Relaxed point defects in MgCd2Te3 (I-4m2)

Each is one defect in a periodic cell, named by the atoms that it adds and removes. Nearby atoms may have rearranged, and its site needn't be the most stable one. Unless it was free, the lattice is the bulk crystal's, which may come from another functional.

One Te vacancy (Cd20Mg10Te29), relaxed in r2SCAN+rVV10:
59
Lattice="6.9018 2.3006 9.6912 0 -9.2023 -19.3825 18.4047 18.4047 19.3825" pbc="T T T"
Cd 2.28 -6.927 -16.15
Cd 4.606 -4.612 -12.882
Mg 7.012 -2.253 -9.796
Te 6.904 -4.544 -8.151
Cd 9.23 -0.006 -6.49
Te 4.553 -2.325 -4.861
Te 9.203 -2.304 -4.836
Te 9.317 2.275 -4.81
Cd 6.871 -2.281 -3.235
Cd 11.68 2.255 -3.198
Te 11.481 4.601 -1.604
Te 2.368 -0.003 -1.485
Te 6.905 0 -1.545
Te 11.495 -0.029 -1.51
Mg 13.854 4.548 -0.117
Mg 18.421 9.209 0.033
Mg 4.671 -0.111 0.149
Mg 9.164 -0.097 0.104
Te 9.167 2.327 1.511
Te 13.823 2.307 1.549
Te 13.888 6.856 1.512
Te 4.592 2.293 1.577
Te 18.413 6.919 1.644
Cd 11.511 6.338 2.819
Cd 6.902 2.222 3.216
Cd 11.484 2.243 3.163
Cd 16.121 6.929 3.319
Te 6.938 4.521 4.896
Te 11.545 4.518 4.888
Te 15.803 9.239 4.896
Te 20.61 9.181 4.875
Cd 13.071 9.421 6.093
Cd 18.217 9.211 6.429
Cd 13.902 4.632 6.517
Cd 9.231 4.628 6.571
Te 9.321 7.094 7.941
Te 13.694 7.091 7.893
Te 18.359 11.504 8.101
Te 22.977 11.515 8.189
Mg 15.979 6.909 9.528
Mg 11.525 6.89 9.648
Mg 16.064 11.522 9.684
Mg 20.637 11.547 9.725
Te 16.029 9.162 11.219
Te 11.555 9.192 11.28
Te 20.5 13.722 11.473
Cd 22.978 13.764 12.851
Cd 13.794 9.184 13.023
Cd 18.391 13.298 13.543
Te 14.096 11.477 14.64
Te 18.352 16.017 14.565
Cd 16.85 11.68 15.786
Cd 20.653 16.133 16.204
Te 16.184 13.747 17.729
Te 20.653 13.769 17.767
Mg 18.407 13.838 19.417
Te 23.163 15.976 21.17
Cd 20.741 16.036 22.642
Cd 22.943 18.436 25.898
